Relaxed surfaces of Zr4CrV3As4 (P4/mmm)

Miller indices refer to the conventional cell with roughly a = 3.8 Å, c = 28.3 Å. A slab's termination, or an adsorbate's site, needn't be the most stable one. Unless it was free, the lattice is the bulk crystal's, which may come from another functional.

A (001) slab (8 As, 2 Cr, 6 V and 8 Zr atoms, net moment 0.6 μB), relaxed in r2SCAN with the first 15 atoms held:
24
Lattice="3.7784 0 0 0 3.7784 0 0 0 41.2115" pbc="T T F"
As 1.889 1.889 11.76
Zr 0 0 12.416
Zr 1.889 1.889 14.584
As 0 0 15.237
V 1.889 0 17.042
V 0 1.889 17.042
As 0 0 18.848
Zr 1.889 1.889 19.5
Zr 0 0 21.668
As 1.889 1.889 22.324
V 1.889 0 24.129
V 0 1.889 24.129
As 1.889 1.889 25.933
Zr 0 0 26.584
Zr 1.889 1.889 28.73
Zr 0 0 7.773
As 1.889 1.889 8.093
V 1.889 0 9.973
V 0 1.889 9.973
As 0 0 29.432
Cr 1.889 0 31.224
Cr 0 1.889 31.256
As 0 0 33.27
Zr 1.889 1.889 33.588

A (112) slab (32 As, 8 Cr, 24 V and 32 Zr atoms, net moment 1.1 μB), relaxed in r2SCAN:
96
Lattice="5.3435 0 0 0 28.8558 0 0 0 25.503" pbc="T T F"
V 1.316 20.568 7.546
As 2.675 15.16 7.731
As 5.31 0.88 7.799
V 3.639 20.528 7.793
Zr 0.005 15.755 8.118
Zr 2.631 1.461 8.216
As 5.313 18.484 8.261
As 2.642 4.163 8.446
Zr 2.646 17.892 8.433
Zr 5.309 3.559 8.586
Cr 3.991 27.682 8.778
V 1.391 13.181 8.917
V 3.953 13.184 8.909
As 5.321 22.285 8.921
Cr 1.188 27.661 9.006
As 2.654 7.779 9.102
Zr 2.657 22.78 9.302
Zr 5.323 8.294 9.424
As 5.336 11.063 9.547
As 2.684 25.549 9.458
Zr 0.027 24.918 9.708
Zr 2.663 10.471 9.796
V 1.401 20.139 9.972
V 1.333 5.735 10.096
V 3.94 5.724 10.153
V 4.146 20.102 10.155
As 5.341 14.68 10.528
As 2.687 0.315 10.586
Zr 2.669 15.372 10.566
Zr 0.006 1.015 10.677
Zr 0.012 17.448 10.938
Zr 2.674 3.075 11.05
As 2.681 18.122 11.096
As 0.001 3.741 11.217
Cr 4.147 27.127 11.299
V 1.31 12.64 11.423
V 4.016 12.642 11.407
Cr 1.512 27.083 11.605
As 2.684 21.644 11.719
As 5.342 7.232 11.83
Zr 0.015 22.323 11.8
Zr 2.67 7.932 11.914
Zr 2.686 24.411 12.168
Zr 5.343 10.028 12.259
As 0.011 25.081 12.378
As 2.671 10.682 12.468
V 1.393 5.262 12.745
V 1.293 19.656 12.652
V 3.95 19.636 12.758
V 4.05 5.242 12.851
As 2.672 14.216 13.035
As 5.333 28.672 13.125
Zr 0.001 14.87 13.244
Zr 2.658 0.487 13.335
Zr 2.673 16.966 13.59
Zr 5.329 2.575 13.703
As 0.001 17.666 13.673
As 2.659 3.254 13.784
Cr 3.832 26.671 13.898
V 1.328 12.256 14.096
V 4.033 12.257 14.08
Cr 1.196 26.626 14.204
As 5.342 21.157 14.286
As 2.663 6.776 14.407
Zr 2.67 21.823 14.453
Zr 5.332 7.45 14.565
Zr 5.337 23.883 14.826
Zr 2.674 9.526 14.937
As 2.657 24.582 14.917
As 0.002 10.217 14.975
V 1.198 4.795 15.348
V 1.404 19.173 15.35
V 4.01 19.163 15.407
V 3.942 4.759 15.531
Zr 2.68 14.426 15.707
Zr 5.317 28.836 15.795
As 0.007 13.835 15.956
As 2.659 28.204 16.045
Zr 0.02 16.604 16.079
Zr 2.686 2.117 16.201
As 2.69 17.119 16.401
Cr 4.155 26.092 16.497
As 0.023 2.613 16.582
V 1.39 11.714 16.594
V 3.953 11.717 16.586
Cr 1.353 26.071 16.725
Zr 0.035 21.339 16.917
Zr 2.697 7.006 17.07
As 2.701 20.734 17.057
As 0.03 6.413 17.242
Zr 2.712 23.437 17.287
Zr 5.338 9.143 17.385
V 1.705 4.37 17.71
As 0.033 24.018 17.704
As 2.668 9.738 17.772
V 4.027 4.33 17.958

A (113) slab (32 As, 8 Cr, 24 V and 32 Zr atoms), relaxed in r2SCAN with the first 40 atoms held:
96
Lattice="5.3435 0 0 2.6718 29.4678 0 0 0 25.5897" pbc="T T F"
Zr 2.672 23.437 10.832
Zr 5.344 13.829 10.892
V 4.008 18.647 10.866
V 6.679 18.647 10.866
As 5.344 24.098 11.019
As 2.672 5.654 11.358
Zr 5.344 6.285 11.537
V 1.336 11.1 11.509
V 4.008 11.1 11.509
Zr 2.672 15.915 11.482
As 5.344 16.546 11.66
As 5.344 27.57 12
Zr 2.672 8.372 12.126
V 1.336 3.554 12.153
V 4.008 3.554 12.153
Zr 2.672 28.231 12.187
As 5.344 8.999 12.304
As 5.344 20.019 12.642
Zr 2.672 0.828 12.77
Zr 2.672 20.646 12.819
Cr 4.008 25.471 12.795
Cr 6.679 25.471 12.795
As 5.344 1.455 12.948
As 5.344 12.474 13.286
V 4.008 17.92 13.437
V 6.679 17.92 13.437
Zr 5.344 22.71 13.403
Zr 2.672 13.102 13.463
As 2.672 23.371 13.59
As 5.344 4.928 13.929
Zr 2.672 5.559 14.108
V 1.336 10.374 14.08
V 4.008 10.374 14.08
Zr 5.344 15.188 14.053
As 2.672 15.819 14.231
As 2.672 26.843 14.571
V 1.336 2.827 14.724
V 4.008 2.827 14.724
Zr 5.344 7.645 14.697
Zr 5.344 27.504 14.758
As 5.346 21.501 7.424
Zr 2.675 22.036 7.853
As 5.345 13.951 8.06
As 2.674 24.728 8.297
V 4.071 19.399 8.415
V 6.619 19.398 8.415
Zr 5.347 24.089 8.386
Zr 2.674 14.502 8.499
As 5.344 6.41 8.691
As 2.672 17.232 8.866
V 1.274 11.848 9.044
V 4.065 11.85 9.044
Zr 5.345 16.606 9.001
Zr 2.672 6.97 9.107
As 2.674 28.406 9.341
As 2.671 9.687 9.506
Zr 5.343 9.062 9.646
V 1.271 4.303 9.665
V 4.074 4.303 9.665
Zr 5.347 28.918 9.746
As 2.672 20.746 10.141
Cr 3.968 26.225 10.08
Cr 6.723 26.223 10.088
As 2.673 2.152 10.151
Zr 5.345 1.534 10.293
Zr 5.344 21.412 10.273
As 2.672 13.196 10.776
As 2.672 8.279 14.813
Zr 5.345 0.065 15.325
Zr 5.345 19.904 15.296
Cr 4.186 24.779 15.274
As 2.672 0.734 15.448
As 2.672 19.298 15.437
Cr 6.767 24.725 15.49
Zr 5.344 12.411 15.943
V 4.079 17.165 15.922
V 6.618 17.16 15.924
Zr 2.669 21.992 15.874
As 2.672 11.787 16.082
As 5.338 22.422 16.333
V 1.277 9.627 16.544
V 4.067 9.628 16.544
Zr 2.672 14.501 16.483
Zr 5.342 4.88 16.585
As 2.671 4.258 16.724
As 5.344 15.06 16.899
Zr 2.671 6.98 17.094
V 1.275 2.104 17.173
V 4.068 2.101 17.17
Zr 2.672 26.888 17.248
As 5.337 26.293 17.444
As 5.343 7.532 17.532
Cr 3.844 24.145 17.628
Zr 5.356 28.969 17.765
Cr 6.675 24.078 17.862
As 0.011 0.031 18.182

A (110) slab (32 As, 8 Cr, 24 V and 32 Zr atoms, net moment 2.4 μB), relaxed in r2SCAN with the first 40 atoms held:
96
Lattice="5.3435 0 0 0 28.3567 0 0 0 25.687" pbc="T T F"
As 0 1.804 11.508
Zr 2.672 2.491 11.508
Zr 0 4.636 11.508
As 2.672 5.288 11.508
As 2.672 8.897 11.508
Zr 0 9.552 11.508
Zr 2.672 11.72 11.508
As 0 12.373 11.508
As 0 15.984 11.508
Zr 2.672 16.636 11.508
Zr 0 18.804 11.508
As 2.672 19.46 11.508
As 2.672 23.069 11.508
Zr 0 23.721 11.508
Zr 2.672 25.866 11.508
As 0 26.553 11.508
Cr 1.336 0 12.844
Cr 4.008 0 12.844
V 1.336 7.091 12.844
V 4.008 7.091 12.844
V 1.336 14.178 12.844
V 4.008 14.178 12.844
V 1.336 21.265 12.844
V 4.008 21.265 12.844
As 2.672 1.804 14.179
Zr 0 2.491 14.179
Zr 2.672 4.636 14.179
As 0 5.288 14.179
As 0 8.897 14.179
Zr 2.672 9.552 14.179
Zr 0 11.72 14.179
As 2.672 12.373 14.179
As 2.672 15.984 14.179
Zr 0 16.636 14.179
Zr 2.672 18.804 14.179
As 0 19.46 14.179
As 0 23.069 14.179
Zr 2.672 23.721 14.179
Zr 0 25.866 14.179
As 2.672 26.553 14.179
V 3.946 14.178 7.639
V 0.936 14.178 7.831
As 2.672 1.931 8.718
As 5.338 5.234 8.739
As 5.335 8.92 8.745
As 2.609 12.233 8.668
As 2.609 16.124 8.668
As 5.335 19.437 8.745
As 5.338 23.123 8.739
As 2.672 26.425 8.718
Zr 5.288 11.693 8.946
Zr 5.288 16.664 8.946
Zr 0.001 2.518 8.981
Zr 2.666 4.675 8.965
Zr 2.66 9.496 8.963
Zr 2.66 18.861 8.963
Zr 2.666 23.681 8.965
Zr 0.001 25.839 8.981
Cr 1.375 0 10.022
Cr 3.947 0 10.035
V 1.298 7.083 10.119
V 4.03 7.084 10.111
V 4.039 14.178 10.091
V 1.298 21.273 10.119
V 4.03 21.273 10.111
V 1.434 14.178 10.218
Cr 4.203 0 15.399
V 3.903 7.114 15.457
V 3.903 21.243 15.457
Cr 1.44 0 15.633
V 1.305 7.116 15.598
V 1.323 14.178 15.57
V 4.056 14.178 15.558
V 1.305 21.241 15.598
Zr 0.055 9.596 16.738
Zr 2.687 11.789 16.727
Zr 2.687 16.568 16.727
Zr 0.055 18.761 16.738
Zr 2.686 2.515 16.756
Zr 0.061 4.68 16.756
Zr 0.061 23.676 16.756
Zr 2.686 25.842 16.756
As 0.012 12.358 16.941
As 0.012 15.999 16.941
As 2.735 5.217 17.025
As 2.734 9.061 17.01
As 2.734 19.296 17.01
As 2.735 23.14 17.025
As 0.013 1.986 17.09
As 0.013 26.371 17.09
Cr 3.86 0 17.859
V 4.406 7.137 17.859
V 4.406 21.22 17.859
Cr 1.363 0 18.116
V 1.396 7.141 18.069
V 1.396 21.216 18.069
